Relaxed point defects in AlNbCl8 (C2/c)

Each is one defect in a periodic cell, named by the atoms that it adds and removes. Nearby atoms may have rearranged, and its site needn't be the most stable one. Unless it was free, the lattice is the bulk crystal's, which may come from another functional.

Cl in place of one Al atom (Al5Cl49Nb6, charge +2, atomic moments summing to 1.7 μB), relaxed in r2SCAN+rVV10:
60
Lattice="-5.8508 -6.9907 6.0269 5.8508 -6.9907 -6.0269 11.4566 0 5.9405" pbc="T T T"
Cl 5.817 -6.033 -4.524
Cl 4.63 -7.653 -3.395
Cl 7.425 -6.291 -2.179
Al 5.988 -7.781 -1.365
Cl 4.521 -9.51 -0.83
Cl 10.115 -6.031 -0.511
Cl 4.515 -6.299 -0.394
Cl 4.336 -2.804 -0.437
Cl 1.401 -7.924 0.416
Cl 1.153 -0.666 0.366
Cl 1.236 -11.401 0.463
Cl 7.171 -11.349 0.47
Cl 13.001 -7.976 0.536
Cl 7.122 -7.822 0.598
Cl 7.077 -4.49 0.645
Cl 0.978 -4.235 0.653
Nb 5.704 -2.447 1.433
Nb 11.542 -9.437 1.477
Nb -0.028 -9.293 1.497
Al 5.753 -6.142 1.567
Cl 10.173 -11.48 2.271
Cl -1.039 -4.234 2.346
Cl 4.406 -4.465 2.396
Cl 10.076 -4.359 2.44
Cl 4.24 -0.985 2.367
Cl -1.297 -11.401 2.54
Cl 4.372 -11.38 2.563
Cl 10.104 -8.069 2.583
Cl -1.461 -7.931 2.583
Cl 4.411 -7.768 2.55
Cl 12.915 -9.786 3.345
Cl 1.376 -9.692 3.28
Cl 7.018 -2.607 3.335
Cl 7.134 -13.019 3.418
Cl 7.043 -6.275 3.461
Cl 1.515 -5.984 3.528
Cl 7.038 -9.582 3.608
Cl 12.948 -5.79 3.665
Cl 1.438 -2.527 3.708
Cl 12.725 -2.521 3.743
Nb 11.22 -4.501 4.375
Nb 5.698 -11.597 4.469
Al 5.699 -7.895 4.472
Nb 0.174 -4.501 4.564
Cl 9.819 -13.281 5.093
Cl 9.956 -2.529 5.232
Cl 4.36 -9.583 5.334
Cl -1.554 -5.788 5.274
Cl 9.88 -5.986 5.411
Cl 4.355 -6.276 5.483
Cl 4.375 -2.614 5.604
Cl 10.023 -9.697 5.657
Cl 7.026 -11.385 6.375
Cl 1.291 -8.07 6.352
Cl 6.986 -7.769 6.393
Cl 6.992 -4.466 6.545
Al 5.647 -6.142 7.377
Cl 4.276 -7.821 8.346
Cl 6.883 -6.298 9.338
Al 5.41 -7.781 10.311

Cl in place of one Al atom (Al5Cl49Nb6, charge +4, atomic moments summing to 1.6 μB), loosely relaxed in r2SCAN+rVV10:
60
Lattice="-5.8508 -6.9907 6.0269 5.8508 -6.9907 -6.0269 11.4566 0 5.9405" pbc="T T T"
Cl 5.829 -5.983 -4.529
Cl 4.669 -7.647 -3.38
Cl 7.456 -6.259 -2.189
Al 6.004 -7.713 -1.38
Cl 4.607 -9.535 -0.862
Cl 10.113 -6.071 -0.547
Cl 4.234 -2.76 -0.522
Cl 4.514 -6.287 -0.396
Cl 1.139 -0.655 0.347
Cl 1.431 -7.887 0.441
Cl 1.263 -11.392 0.485
Cl 13.139 -7.965 0.585
Cl 7.131 -7.802 0.585
Cl 7.286 -11.422 0.657
Cl 7.007 -4.435 0.752
Cl 0.781 -4.216 0.904
Nb 5.481 -2.497 1.365
Nb 11.783 -9.488 1.544
Nb -0.021 -9.251 1.497
Al 5.726 -6.197 1.582
Cl -0.82 -4.216 2.09
Cl 10.258 -11.427 2.159
Cl 4.286 -4.488 2.344
Cl 9.981 -4.433 2.251
Cl 4.124 -0.973 2.323
Cl 10.134 -8.177 2.365
Cl -1.307 -11.391 2.508
Cl 4.397 -11.401 2.55
Cl 4.4 -7.803 2.545
Cl -1.471 -7.886 2.556
Cl 1.344 -9.672 3.303
Cl 13.031 -9.747 3.43
Cl 7.152 -13.061 3.456
Cl 7.017 -6.285 3.459
Cl 7.057 -9.604 3.608
Cl 1.551 -5.975 3.632
Cl 6.684 -2.629 3.585
Cl 12.915 -5.704 3.768
Cl 1.53 -2.561 3.78
Cl 12.657 -2.544 3.771
Nb 11.064 -4.453 4.164
Nb 5.706 -11.615 4.468
Al 5.706 -7.94 4.468
Nb 0.352 -4.451 4.772
Cl 9.807 -13.251 5.098
Cl -1.5 -5.7 5.168
Cl 9.885 -2.561 5.155
Cl 4.356 -9.604 5.327
Cl 9.864 -5.975 5.306
Cl 4.73 -2.63 5.352
Cl 4.397 -6.284 5.476
Cl 10.07 -9.671 5.631
Cl 7.016 -11.401 6.385
Cl 7.014 -7.802 6.389
Cl 1.277 -8.173 6.571
Cl 7.129 -4.488 6.591
Al 5.688 -6.196 7.353
Cl 4.283 -7.801 8.35
Cl 6.9 -6.287 9.332
Al 5.41 -7.713 10.315

Cl in place of one Al atom (Al5Cl49Nb6, charge -2), loosely relaxed in r2SCAN+rVV10:
60
Lattice="-5.8508 -6.9907 6.0269 5.8508 -6.9907 -6.0269 11.4566 0 5.9405" pbc="T T T"
Cl 4.31 -7.982 -3.16
Cl 7.18 -6.253 -2.488
Al 5.844 -7.733 -1.663
Cl 10.019 -6.041 -0.544
Cl 4.55 -9.615 -0.43
Cl 4.472 -6.229 -0.391
Cl 4.437 -2.668 -0.393
Cl 1.266 -0.765 0.268
Cl 1.372 -4.307 0.364
Cl 7.189 -11.401 0.472
Cl 12.996 -8.065 0.494
Cl 7.077 -7.749 0.459
Cl 1.582 -7.684 0.574
Cl 7.101 -4.431 0.62
Cl 1.451 -11.052 0.663
Nb 11.526 -9.499 1.472
Nb 0.24 -9.268 1.516
Al 5.782 -6.163 1.451
Nb 5.739 -2.437 1.5
Cl 10.198 -11.548 2.274
Cl 4.464 -4.47 2.398
Cl 10.042 -8.097 2.476
Cl 10.164 -4.507 2.508
Cl 4.221 -1.082 2.508
Cl 4.23 -11.289 2.616
Cl -1.298 -7.82 2.559
Cl 4.419 -7.721 2.562
Cl -1.301 -11.068 2.678
Cl -1.38 -4.354 2.71
Cl 6.987 -13.014 3.382
Cl 12.808 -9.77 3.368
Cl 7.082 -6.279 3.393
Cl 13.031 -6.026 3.399
Cl 7.093 -2.653 3.395
Cl 12.822 -2.66 3.432
Cl 6.997 -9.59 3.541
Cl 1.431 -9.416 3.521
Cl 1.442 -5.878 3.582
Cl 1.29 -2.569 3.708
Al 5.744 -7.877 4.433
Nb 11.534 -4.634 4.41
Nb 5.582 -11.596 4.455
Nb -0.093 -4.517 4.636
Cl 9.792 -13.56 4.929
Cl 10.156 -2.685 5.222
Cl 4.369 -9.525 5.35
Cl 4.425 -6.28 5.499
Cl 10.078 -6.034 5.46
Cl 10.191 -9.402 5.65
Cl -1.518 -6.012 5.612
Cl 4.359 -2.707 5.584
Cl 6.946 -11.339 6.31
Cl 7.08 -7.769 6.313
Cl 1.341 -7.975 6.55
Cl 7.022 -4.501 6.565
Cl 9.998 -12.403 6.884
Al 5.71 -6.236 7.427
Cl 4.442 -7.92 8.339
Cl 6.98 -6.328 9.311
Al 5.703 -7.956 10.456

Cl in place of one Al atom (Al5Cl49Nb6, charge -4), loosely relaxed in r2SCAN+rVV10:
60
Lattice="-5.8508 -6.9907 6.0269 5.8508 -6.9907 -6.0269 11.4566 0 5.9405" pbc="T T T"
Cl 4.536 -7.946 -3.204
Cl 7.403 -6.22 -2.494
Al 6.033 -7.659 -1.718
Cl 4.538 -6.194 -0.483
Cl 10.14 -5.968 -0.458
Cl 4.556 -9.678 -0.418
Cl 4.512 -2.59 -0.403
Cl 1.61 -0.845 0.221
Cl 12.999 -8.277 0.393
Cl 7.097 -7.717 0.426
Cl 1.371 -4.217 0.507
Cl 1.459 -11.217 0.598
Cl 1.439 -7.912 0.575
Cl 7.142 -4.392 0.576
Cl 14.094 -5.897 1.344
Al 5.779 -6.098 1.388
Nb 11.504 -9.552 1.456
Nb 5.805 -2.378 1.475
Nb 0.068 -9.599 1.553
Cl 10.215 -11.592 2.256
Cl 4.472 -4.402 2.331
Cl 4.377 -7.624 2.446
Cl 4.284 -11.42 2.549
Cl 10.089 -8.045 2.463
Cl -1.358 -7.9 2.452
Cl 4.338 -1.003 2.523
Cl 10.183 -4.505 2.608
Cl -1.12 -11.172 2.744
Cl -1.371 -4.288 2.705
Cl 12.814 -9.828 3.347
Cl 7.052 -6.218 3.323
Cl 6.932 -9.494 3.364
Cl 7.138 -2.675 3.372
Cl 1.478 -9.375 3.468
Cl 1.414 -5.88 3.529
Cl 12.835 -2.729 3.479
Cl 7.197 -12.927 3.587
Cl 1.383 -2.577 3.75
Cl 12.803 -6.245 3.868
Al 5.677 -7.826 4.329
Nb 5.631 -11.494 4.447
Nb 11.503 -4.577 4.568
Nb -0.103 -4.521 4.628
Cl 10.349 -13.251 5.096
Cl 4.249 -9.428 5.163
Cl 10.202 -2.505 5.306
Cl 4.395 -6.242 5.436
Cl -1.484 -6.091 5.521
Cl 10.077 -9.676 5.612
Cl 9.931 -5.864 5.64
Cl 4.264 -2.707 5.585
Cl 7.051 -7.744 6.168
Cl 6.817 -10.899 6.251
Cl 1.339 -4.486 6.496
Cl 6.976 -4.529 6.487
Cl 1.427 -7.922 6.563
Al 5.717 -6.266 7.392
Cl 4.492 -7.915 8.315
Cl 7.146 -6.401 9.153
Al 5.82 -7.832 10.537

Cl in place of one Al atom (Al5Cl49Nb6, charge +1, atomic moments summing to 0.8 μB), relaxed in r2SCAN+rVV10:
60
Lattice="-5.8508 -6.9907 6.0269 5.8508 -6.9907 -6.0269 11.4566 0 5.9405" pbc="T T T"
Cl 5.831 -6.107 -4.533
Cl 4.605 -7.694 -3.408
Cl 7.409 -6.335 -2.172
Al 5.968 -7.852 -1.362
Cl 4.475 -9.478 -0.704
Cl 10.122 -5.97 -0.484
Cl 4.532 -6.274 -0.416
Cl 4.416 -2.709 -0.432
Cl 7.065 -11.321 0.373
Cl 1.423 -7.979 0.448
Cl 1.307 -4.264 0.416
Cl 1.2 -0.698 0.377
Cl 1.257 -11.436 0.489
Cl 12.973 -7.993 0.483
Cl 7.13 -7.8 0.6
Cl 7.103 -4.461 0.642
Nb 11.492 -9.414 1.454
Nb -0.036 -9.341 1.503
Al 5.761 -6.118 1.54
Nb 5.751 -2.422 1.464
Cl 10.137 -11.455 2.263
Cl 4.417 -4.439 2.371
Cl 4.276 -1.001 2.445
Cl -1.315 -11.438 2.502
Cl 10.05 -8.017 2.517
Cl 4.405 -7.722 2.548
Cl 10.184 -4.328 2.543
Cl 4.355 -11.333 2.587
Cl -1.483 -7.967 2.553
Cl -1.364 -4.268 2.586
Cl 1.34 -9.721 3.318
Cl 7.127 -12.966 3.417
Cl 12.82 -9.713 3.353
Cl 7.066 -2.627 3.36
Cl 7.042 -6.23 3.453
Cl 1.406 -5.997 3.475
Cl 12.964 -5.956 3.473
Cl 7.026 -9.529 3.594
Cl 12.774 -2.484 3.618
Cl 1.329 -2.559 3.66
Nb 5.698 -11.547 4.475
Al 5.696 -7.84 4.465
Nb -0.047 -4.578 4.477
Nb 11.448 -4.578 4.466
Cl 9.842 -13.325 5.086
Cl 4.365 -9.527 5.34
Cl 10.074 -2.555 5.281
Cl 4.351 -6.229 5.479
Cl -1.562 -5.957 5.47
Cl 9.993 -5.996 5.469
Cl 10.049 -9.717 5.626
Cl 4.329 -2.619 5.582
Cl 7.043 -11.317 6.359
Cl 1.342 -8.016 6.428
Cl 6.988 -7.72 6.383
Cl 6.976 -4.437 6.566
Al 5.632 -6.118 7.391
Cl 4.265 -7.803 8.332
Cl 6.861 -6.275 9.347
Al 5.424 -7.85 10.291

Cl in place of one Al atom (Al5Cl49Nb6, charge +3, atomic moments summing to 0.8 μB), loosely relaxed in r2SCAN+rVV10:
60
Lattice="-5.8508 -6.9907 6.0269 5.8508 -6.9907 -6.0269 11.4566 0 5.9405" pbc="T T T"
Cl 5.83 -6.012 -4.53
Cl 4.662 -7.673 -3.385
Cl 7.458 -6.301 -2.205
Al 5.995 -7.73 -1.375
Cl 4.603 -9.57 -0.876
Cl 10.115 -6.048 -0.546
Cl 4.308 -2.784 -0.454
Cl 4.489 -6.322 -0.406
Cl 1.238 -11.421 0.442
Cl 1.402 -7.916 0.41
Cl 1.148 -0.68 0.352
Cl 7.324 -11.414 0.642
Cl 13.007 -7.951 0.568
Cl 7.114 -7.821 0.586
Cl 7.037 -4.496 0.603
Cl 0.779 -4.228 0.902
Nb 5.698 -2.441 1.409
Nb 11.565 -9.431 1.499
Nb -0.022 -9.287 1.498
Al 5.734 -6.143 1.564
Cl -0.822 -4.226 2.093
Cl 10.228 -11.486 2.307
Cl 9.943 -4.419 2.267
Cl 4.256 -0.959 2.338
Cl 4.383 -4.458 2.367
Cl -1.283 -11.421 2.55
Cl 4.405 -11.38 2.542
Cl 10.099 -8.09 2.598
Cl -1.441 -7.915 2.589
Cl 4.406 -7.769 2.551
Cl 1.391 -9.713 3.26
Cl 6.999 -2.625 3.314
Cl 12.955 -9.77 3.362
Cl 7.034 -6.267 3.444
Cl 7.148 -13.04 3.456
Cl 7.052 -9.584 3.612
Cl 1.593 -5.941 3.593
Cl 12.862 -5.739 3.761
Cl 1.526 -2.56 3.758
Cl 12.662 -2.578 3.785
Nb 11.037 -4.455 4.172
Nb 5.706 -11.597 4.468
Al 5.707 -7.896 4.467
Nb 0.378 -4.455 4.766
Cl 9.807 -13.29 5.113
Cl -1.447 -5.738 5.178
Cl 9.889 -2.559 5.178
Cl 4.361 -9.583 5.322
Cl 9.82 -5.943 5.343
Cl 4.382 -6.266 5.491
Cl 4.414 -2.628 5.621
Cl 10.024 -9.712 5.674
Cl 1.314 -8.093 6.334
Cl 7.008 -11.379 6.394
Cl 7.008 -7.769 6.385
Cl 7.032 -4.457 6.57
Al 5.681 -6.141 7.372
Cl 4.301 -7.819 8.349
Cl 6.927 -6.321 9.341
Al 5.42 -7.729 10.31

Cl in place of one Al atom (Al5Cl49Nb6, charge -1, atomic moments summing to 0.8 μB), loosely relaxed in r2SCAN+rVV10:
60
Lattice="-5.8508 -6.9907 6.0269 5.8508 -6.9907 -6.0269 11.4566 0 5.9405" pbc="T T T"
Cl 4.382 -7.883 -3.252
Cl 7.147 -6.279 -2.479
Al 5.879 -7.762 -1.542
Cl 4.496 -9.496 -0.62
Cl 10.028 -6.023 -0.576
Cl 4.47 -6.237 -0.384
Cl 4.432 -2.654 -0.397
Cl 1.28 -0.764 0.269
Cl 7.1 -11.29 0.421
Cl 1.362 -4.313 0.355
Cl 12.964 -8.042 0.475
Cl 7.089 -7.756 0.486
Cl 1.538 -7.733 0.517
Cl 7.087 -4.438 0.62
Cl 1.457 -11.121 0.687
Cl 15.885 -5.569 1.064
Nb 11.508 -9.482 1.47
Nb 0.26 -9.315 1.513
Al 5.773 -6.144 1.488
Nb 5.738 -2.425 1.501
Cl 10.193 -11.531 2.293
Cl 4.441 -4.459 2.393
Cl 10.04 -8.096 2.513
Cl -1.311 -7.901 2.534
Cl 10.155 -4.482 2.506
Cl 4.224 -1.054 2.49
Cl 4.272 -11.263 2.582
Cl 4.421 -7.726 2.565
Cl -1.36 -4.319 2.622
Cl -1.269 -11.16 2.821
Cl 7.026 -12.993 3.351
Cl 12.83 -9.747 3.358
Cl 7.07 -6.266 3.412
Cl 13.003 -6.032 3.408
Cl 7.078 -2.656 3.393
Cl 12.831 -2.661 3.427
Cl 1.447 -9.442 3.507
Cl 7.016 -9.573 3.562
Cl 1.444 -5.934 3.554
Cl 1.291 -2.558 3.644
Nb 5.613 -11.587 4.436
Nb 11.504 -4.625 4.407
Al 5.738 -7.873 4.454
Nb -0.055 -4.533 4.532
Cl 9.823 -13.513 5.026
Cl 10.158 -2.657 5.225
Cl 4.386 -9.536 5.365
Cl 10.062 -6.047 5.45
Cl 4.406 -6.281 5.518
Cl -1.543 -5.929 5.542
Cl 4.333 -2.691 5.596
Cl 10.149 -9.633 5.719
Cl 6.984 -11.375 6.303
Cl 7.069 -7.76 6.339
Cl 1.346 -7.973 6.543
Cl 7.007 -4.479 6.563
Al 5.71 -6.209 7.436
Cl 4.428 -7.874 8.403
Cl 6.991 -6.304 9.321
Al 5.738 -7.953 10.436

Cl in place of one Al atom (Al5Cl49Nb6, charge -3, atomic moments summing to 0.8 μB), loosely relaxed in r2SCAN+rVV10:
60
Lattice="-5.8508 -6.9907 6.0269 5.8508 -6.9907 -6.0269 11.4566 0 5.9405" pbc="T T T"
Cl 4.381 -7.765 -3.346
Cl 7.295 -6.251 -2.476
Al 5.848 -7.664 -1.73
Cl 4.509 -9.504 -0.569
Cl 4.478 -6.187 -0.454
Cl 10.131 -6.033 -0.506
Cl 4.497 -2.578 -0.376
Cl 1.65 -0.898 0.225
Cl 7.102 -11.34 0.427
Cl 12.954 -8.29 0.377
Cl 7.074 -7.728 0.42
Cl 1.36 -4.282 0.476
Cl 1.511 -11.19 0.632
Cl 1.493 -7.874 0.573
Cl 7.124 -4.409 0.566
Cl 14.221 -5.66 1.203
Al 5.788 -6.131 1.396
Nb 11.459 -9.582 1.465
Nb 5.807 -2.397 1.484
Nb 0.152 -9.546 1.598
Cl 10.215 -11.622 2.267
Cl 4.487 -4.44 2.35
Cl 10.045 -8.095 2.471
Cl -1.26 -7.842 2.494
Cl 4.413 -7.686 2.483
Cl 4.296 -11.415 2.553
Cl 10.147 -4.521 2.607
Cl 4.329 -1.043 2.559
Cl -1.45 -4.257 2.655
Cl -1.015 -11.092 2.847
Cl 12.771 -9.812 3.349
Cl 7.081 -6.26 3.336
Cl 6.977 -9.572 3.449
Cl 7.151 -2.695 3.374
Cl 1.589 -9.324 3.492
Cl 1.393 -5.822 3.511
Cl 12.853 -2.77 3.478
Cl 7.231 -12.936 3.609
Cl 1.262 -2.515 3.624
Cl 12.777 -6.267 3.785
Nb 5.613 -11.561 4.421
Al 5.722 -7.848 4.351
Nb -0.13 -4.459 4.546
Nb 11.475 -4.601 4.557
Cl 10.432 -13.265 5.102
Cl 4.332 -9.512 5.234
Cl 10.223 -2.527 5.296
Cl 4.408 -6.303 5.464
Cl -1.531 -5.965 5.52
Cl 9.931 -5.893 5.635
Cl 4.234 -2.753 5.598
Cl 10.127 -9.674 5.682
Cl 7.088 -7.784 6.196
Cl 6.809 -11.006 6.364
Cl 6.968 -4.543 6.502
Cl 1.404 -7.906 6.579
Al 5.748 -6.303 7.408
Cl 4.52 -7.936 8.345
Cl 7.191 -6.422 9.154
Al 5.879 -7.865 10.53

Cl in place of one Nb atom (Al6Cl49Nb5, charge -2), loosely relaxed in r2SCAN+rVV10:
60
Lattice="-5.8508 -6.9907 6.0269 5.8508 -6.9907 -6.0269 11.4566 0 5.9405" pbc="T T T"
Al 5.823 -5.964 -4.528
Cl 4.391 -4.605 -3.656
Cl 4.565 -7.828 -3.44
Cl 7.172 -6.273 -2.564
Al 5.858 -7.845 -1.582
Cl 4.59 -9.564 -0.618
Cl 10.106 -6.022 -0.552
Cl 4.521 -6.285 -0.453
Cl 4.511 -2.776 -0.451
Cl 1.875 -8.306 0.273
Cl 7.157 -11.38 0.391
Cl 7.145 -7.751 0.422
Cl 1.342 -4.304 0.369
Cl 1.239 -0.847 0.413
Cl 12.988 -8.035 0.49
Cl 1.411 -11.611 0.619
Cl 7.14 -4.486 0.61
Nb 5.763 -2.458 1.436
Nb 11.499 -9.452 1.468
Cl -0.013 -8.582 1.5
Al 5.798 -6.181 1.457
Cl 10.124 -11.483 2.298
Cl 4.464 -4.496 2.344
Cl 10.014 -8.03 2.424
Cl 4.271 -1.043 2.414
Cl 4.461 -7.749 2.536
Cl 10.12 -4.399 2.514
Cl 4.382 -11.312 2.584
Cl -1.38 -4.3 2.632
Cl -1.9 -8.243 2.728
Cl 12.753 -9.771 3.355
Cl 1.252 -8.932 3.392
Cl 7.071 -6.279 3.42
Cl 1.491 -5.835 3.406
Cl 7.057 -2.692 3.373
Cl 7.158 -13.013 3.457
Cl 12.848 -6.084 3.493
Cl 12.686 -2.579 3.533
Cl 7.051 -9.551 3.601
Cl 1.367 -2.545 3.646
Nb 11.445 -4.573 4.443
Nb 5.707 -11.582 4.466
Al 5.708 -7.86 4.468
Nb -0.025 -4.569 4.495
Cl 4.364 -9.552 5.332
Cl 10.048 -2.55 5.286
Cl 10.087 -13.271 5.475
Cl 10.175 -8.923 5.549
Cl 4.345 -6.283 5.518
Cl -1.431 -6.068 5.456
Cl 9.924 -5.83 5.535
Cl 4.356 -2.697 5.558
Cl 7.033 -11.314 6.346
Cl 6.957 -7.751 6.4
Cl 1.396 -8.025 6.508
Cl 6.95 -4.5 6.592
Al 5.619 -6.187 7.481
Cl 4.274 -7.758 8.515
Cl 6.893 -6.288 9.394
Al 5.559 -7.851 10.521

Cl in place of one Nb atom (Al6Cl49Nb5, charge -4), loosely relaxed in r2SCAN+rVV10:
60
Lattice="-5.8508 -6.9907 6.0269 5.8508 -6.9907 -6.0269 11.4566 0 5.9405" pbc="T T T"
Al 5.829 -5.999 -4.529
Cl 4.396 -4.672 -3.614
Cl 4.596 -7.863 -3.419
Cl 7.225 -6.31 -2.601
Al 5.911 -7.869 -1.571
Cl 4.651 -9.554 -0.582
Cl 10.113 -6.047 -0.567
Cl 4.654 -6.233 -0.488
Cl 4.588 -2.796 -0.505
Cl 2.007 -7.949 -0.189
Cl 1.347 -4.299 0.342
Cl 7.204 -7.749 0.431
Cl 1.213 -0.872 0.389
Cl 12.983 -8.024 0.544
Cl 1.409 -11.662 0.581
Cl 7.213 -4.481 0.627
Nb 5.797 -2.45 1.391
Nb 11.47 -9.442 1.517
Cl -0.022 -8.914 1.498
Al 5.847 -6.159 1.453
Cl 10.053 -11.472 2.282
Cl 4.484 -4.5 2.319
Cl 4.281 -1.034 2.365
Cl 9.988 -7.994 2.463
Cl 4.491 -7.732 2.502
Cl 10.056 -4.416 2.512
Cl 4.388 -11.286 2.576
Cl -1.385 -4.296 2.655
Cl 1.405 -9.112 3.245
Cl -2.046 -7.943 3.189
Cl 12.68 -9.786 3.414
Cl 7.08 -6.263 3.443
Cl 12.862 -6.004 3.415
Cl 1.449 -5.917 3.423
Cl 7.058 -2.672 3.371
Cl 7.155 -13.037 3.475
Cl 12.618 -2.564 3.493
Cl 7.066 -9.521 3.609
Cl 1.405 -2.569 3.645
Nb 11.438 -4.58 4.416
Nb 5.708 -11.561 4.468
Al 5.708 -7.858 4.468
Nb -0.02 -4.579 4.522
Cl 4.35 -9.522 5.327
Cl 10.013 -2.569 5.292
Cl 10.041 -13.302 5.511
Cl 4.337 -6.262 5.492
Cl -1.446 -5.999 5.524
Cl 9.969 -5.917 5.515
Cl 4.358 -2.675 5.565
Cl 10.007 -9.11 5.688
Cl 7.027 -11.287 6.36
Cl 6.925 -7.731 6.433
Cl 1.363 -4.413 6.424
Cl 1.425 -7.992 6.471
Cl 6.934 -4.5 6.619
Al 5.569 -6.159 7.482
Cl 4.214 -7.75 8.505
Cl 6.761 -6.233 9.425
Al 5.505 -7.869 10.508

Cl in place of one Nb atom (Al6Cl49Nb5, charge -1, atomic moments summing to 0.8 μB), loosely relaxed in r2SCAN+rVV10:
60
Lattice="-5.8508 -6.9907 6.0269 5.8508 -6.9907 -6.0269 11.4566 0 5.9405" pbc="T T T"
Al 5.749 -6.045 -4.5
Cl 4.542 -7.8 -3.454
Cl 7.141 -6.226 -2.592
Al 5.861 -7.822 -1.571
Cl 4.621 -9.552 -0.644
Cl 4.472 -6.295 -0.46
Cl 10.1 -5.989 -0.545
Cl 4.442 -2.704 -0.391
Cl 7.205 -11.33 0.363
Cl 12.967 -8.007 0.438
Cl 7.141 -7.718 0.397
Cl 1.353 -4.263 0.378
Cl 1.265 -0.776 0.412
Cl 1.52 -11.777 0.496
Cl 1.848 -9.182 0.525
Cl 7.097 -4.468 0.587
Nb 11.498 -9.435 1.427
Al 5.778 -6.163 1.448
Nb 5.749 -2.447 1.487
Cl -0.173 -8.663 1.624
Cl -1.393 -11.519 2.325
Cl 10.152 -11.47 2.304
Cl 4.445 -4.487 2.35
Cl 10.024 -8.033 2.432
Cl 4.433 -7.747 2.509
Cl 10.15 -4.367 2.535
Cl 4.296 -1.01 2.487
Cl 4.393 -11.323 2.565
Cl -1.926 -7.931 2.634
Cl -1.341 -4.282 2.628
Cl 12.817 -9.736 3.289
Cl 7.047 -6.279 3.401
Cl 1.554 -5.811 3.371
Cl 7.063 -2.726 3.395
Cl 7.175 -12.994 3.46
Cl 12.877 -6.093 3.533
Cl 12.725 -2.56 3.54
Cl 7.038 -9.54 3.585
Cl 1.043 -8.884 3.556
Cl 1.373 -2.493 3.606
Nb 5.715 -11.569 4.464
Al 5.683 -7.859 4.45
Nb 11.459 -4.569 4.453
Nb 0.048 -4.548 4.468
Cl 4.346 -9.546 5.312
Cl 10.088 -2.527 5.31
Cl -1.328 -6.069 5.448
Cl 10.11 -13.251 5.471
Cl 4.323 -6.279 5.505
Cl 9.946 -5.839 5.54
Cl 4.335 -2.695 5.547
Cl 10.165 -8.996 5.576
Cl 7.038 -11.296 6.348
Cl 6.939 -7.746 6.379
Cl 1.4 -8.033 6.557
Cl 6.946 -4.492 6.558
Al 5.612 -6.17 7.443
Cl 4.28 -7.749 8.514
Cl 6.912 -6.286 9.367
Al 5.563 -7.849 10.474

Al in place of one Cl atom (Al7Cl47Nb6, charge +2), loosely relaxed in r2SCAN+rVV10:
60
Lattice="-5.8508 -6.9907 6.0269 5.8508 -6.9907 -6.0269 11.4566 0 5.9405" pbc="T T T"
Al 5.823 -6.187 -4.592
Cl 4.369 -7.572 -3.421
Cl 7.084 -6.165 -2.647
Cl 6.841 -9.402 -2.307
Al 5.662 -7.582 -1.497
Al 1.587 -8.829 -0.664
Cl 3.936 -9.203 -0.512
Cl 10.128 -5.98 -0.521
Cl 4.588 -2.581 -0.488
Cl 4.474 -5.975 -0.434
Cl 6.822 -11.036 0.44
Cl 6.983 -7.641 0.382
Cl 1.274 -11.489 0.526
Cl 12.909 -8.131 0.519
Cl 1.535 -4.39 0.538
Cl 1.272 -0.821 0.461
Cl 7.183 -4.367 0.647
Nb 11.315 -9.571 1.228
Nb -0.067 -9.442 1.488
Al 5.804 -5.988 1.534
Nb 5.844 -2.311 1.45
Cl -1.331 -11.352 2.247
Cl 10.167 -11.526 2.309
Cl 9.998 -8.172 2.399
Cl -1.317 -7.767 2.421
Cl 4.49 -4.318 2.394
Cl 4.31 -0.953 2.437
Cl 4.441 -7.571 2.54
Cl 4.33 -11.318 2.605
Cl 10.771 -4.951 2.628
Cl -1.464 -4.179 2.697
Cl 1.638 -9.192 2.984
Cl 7.175 -12.938 3.416
Cl 12.876 -9.929 3.374
Cl 7.112 -6.214 3.438
Cl 7.148 -2.559 3.369
Cl 7.025 -9.504 3.528
Cl 1.401 -5.918 3.634
Cl 12.823 -2.686 3.694
Cl 12.864 -6.77 4.3
Al 5.746 -7.834 4.44
Nb 5.71 -11.546 4.456
Nb -0.124 -4.564 4.525
Nb 11.482 -4.599 4.769
Cl 4.402 -9.506 5.322
Cl 10.117 -2.656 5.321
Cl 10.212 -9.24 5.395
Cl 4.191 -2.707 5.42
Cl 10.111 -13.351 5.473
Cl -1.613 -5.931 5.528
Cl 4.39 -6.275 5.564
Cl 9.868 -5.797 5.763
Cl 7.109 -11.275 6.297
Cl 7.04 -7.762 6.389
Cl 1.454 -7.879 6.488
Cl 6.946 -4.478 6.608
Al 5.662 -6.283 7.471
Cl 4.357 -7.87 8.541
Cl 6.977 -6.369 9.385
Al 5.647 -7.912 10.459
